Relaxed structures: Rb2CdGeTe4

In Rb2CdGeTe4, every Ge atom was replaced by Si, Sn or Pb. Each began in the structure of Rb2CdGeTe4, and the atoms and the lattice relaxed within its symmetry.

Rb2CdGeTe4 (I-42m), relaxed in r2SCAN (VASP):
{"group": "I-42m", "cell": {"a": 8.892, "c": 7.344}, "sites": [["Cd", "2a", 0, 0, 0], ["Ge", "2b", 0, 0, 0.5], ["Rb", "4c", 0, 0.5, 0], ["Te", "8i", 0.1626, 0.1626, 0.7234]]}

Rb2CdGeTe4 (I-42m), relaxed in BEEF-vdW (VASP):
{"group": "I-42m", "cell": {"a": 9.055, "c": 7.498}, "sites": [["Cd", "2a", 0, 0, 0], ["Ge", "2b", 0, 0, 0.5], ["Rb", "4c", 0, 0.5, 0], ["Te", "8i", 0.1621, 0.1621, 0.7228]]}

Rb2CdGeTe4 (I-42m), relaxed in TPSSh (VASP):
{"group": "I-42m", "cell": {"a": 8.84, "c": 7.332}, "sites": [["Cd", "2a", 0, 0, 0], ["Ge", "2b", 0, 0, 0.5], ["Rb", "4c", 0, 0.5, 0], ["Te", "8i", 0.1637, 0.1637, 0.7233]]}

Rb2CdGeTe4 (I-42m), relaxed in BLYP+D3 (SIESTA):
{"group": "I-42m", "cell": {"a": 8.872, "c": 7.464}, "sites": [["Cd", "2a", 0, 0, 0], ["Ge", "2b", 0, 0, 0.5], ["Rb", "4c", 0, 0.5, 0], ["Te", "8i", 0.1678, 0.1678, 0.7249]]}

Rb2CdSiTe4 (I-42m), relaxed in PBEsol (GPAW):
{"group": "I-42m", "cell": {"a": 8.691, "c": 7.177}, "sites": [["Cd", "2a", 0, 0, 0], ["Rb", "4c", 0, 0.5, 0], ["Si", "2b", 0, 0, 0.5], ["Te", "8i", 0.1629, 0.1629, 0.7195]]}

Rb2CdSiTe4 (I-42m), relaxed in HSE06 (VASP):
{"group": "I-42m", "cell": {"a": 8.92, "c": 7.31}, "sites": [["Cd", "2a", 0, 0, 0], ["Rb", "4c", 0, 0.5, 0], ["Si", "2b", 0, 0, 0.5], ["Te", "8i", 0.1576, 0.1576, 0.7154]]}

Rb2CdPbTe4 (I-42m), relaxed in PBEsol (GPAW):
{"group": "I-42m", "cell": {"a": 8.766, "c": 7.343}, "sites": [["Cd", "2a", 0, 0, 0], ["Pb", "2b", 0, 0, 0.5], ["Rb", "4c", 0, 0.5, 0], ["Te", "8i", 0.1774, 0.1774, 0.7506]]}

Rb2CdPbTe4 (I-42m), relaxed in BEEF-vdW (VASP):
{"group": "I-42m", "cell": {"a": 9.138, "c": 7.672}, "sites": [["Cd", "2a", 0, 0, 0], ["Pb", "2b", 0, 0, 0.5], ["Rb", "4c", 0, 0.5, 0], ["Te", "8i", 0.1729, 0.1729, 0.7479]]}

Rb2CdPbTe4 (I-42m), relaxed in TPSSh (VASP):
{"group": "I-42m", "cell": {"a": 8.958, "c": 7.52}, "sites": [["Cd", "2a", 0, 0, 0], ["Pb", "2b", 0, 0, 0.5], ["Rb", "4c", 0, 0.5, 0], ["Te", "8i", 0.1733, 0.1733, 0.7474]]}

Rb2CdPbTe4 (I-42m), relaxed in HSE06 (VASP):
{"group": "I-42m", "cell": {"a": 8.991, "c": 7.538}, "sites": [["Cd", "2a", 0, 0, 0], ["Pb", "2b", 0, 0, 0.5], ["Rb", "4c", 0, 0.5, 0], ["Te", "8i", 0.1707, 0.1707, 0.7458]]}

Rb2CdPbTe4 (I-42m), relaxed in BLYP+D3 (SIESTA):
{"group": "I-42m", "cell": {"a": 8.974, "c": 7.671}, "sites": [["Cd", "2a", 0, 0, 0], ["Pb", "2b", 0, 0, 0.5], ["Rb", "4c", 0, 0.5, 0], ["Te", "8i", 0.177, 0.177, 0.7492]]}

Rb2CdPbTe4 (I-42m), held on the lattice of Rb2CdGeTe4, relaxed in r2SCAN (VASP):
{"group": "I-42m", "cell": {"a": 8.893, "c": 7.343}, "sites": [["Cd", "2a", 0, 0, 0], ["Pb", "2b", 0, 0, 0.5], ["Rb", "4c", 0, 0.5, 0], ["Te", "8i", 0.1761, 0.1761, 0.749]]}

Rb2CdPbTe4 (I-42m), held on the lattice of Rb2CdGeTe4, relaxed in PBEsol (GPAW):
{"group": "I-42m", "cell": {"a": 8.697, "c": 7.212}, "sites": [["Cd", "2a", 0, 0, 0], ["Pb", "2b", 0, 0, 0.5], ["Rb", "4c", 0, 0.5, 0], ["Te", "8i", 0.1804, 0.1804, 0.7518]]}

Rb2CdPbTe4 (I-42m), held on the lattice of Rb2CdGeTe4, relaxed in HSE06 (VASP):
{"group": "I-42m", "cell": {"a": 8.935, "c": 7.365}, "sites": [["Cd", "2a", 0, 0, 0], ["Pb", "2b", 0, 0, 0.5], ["Rb", "4c", 0, 0.5, 0], ["Te", "8i", 0.1737, 0.1737, 0.7468]]}
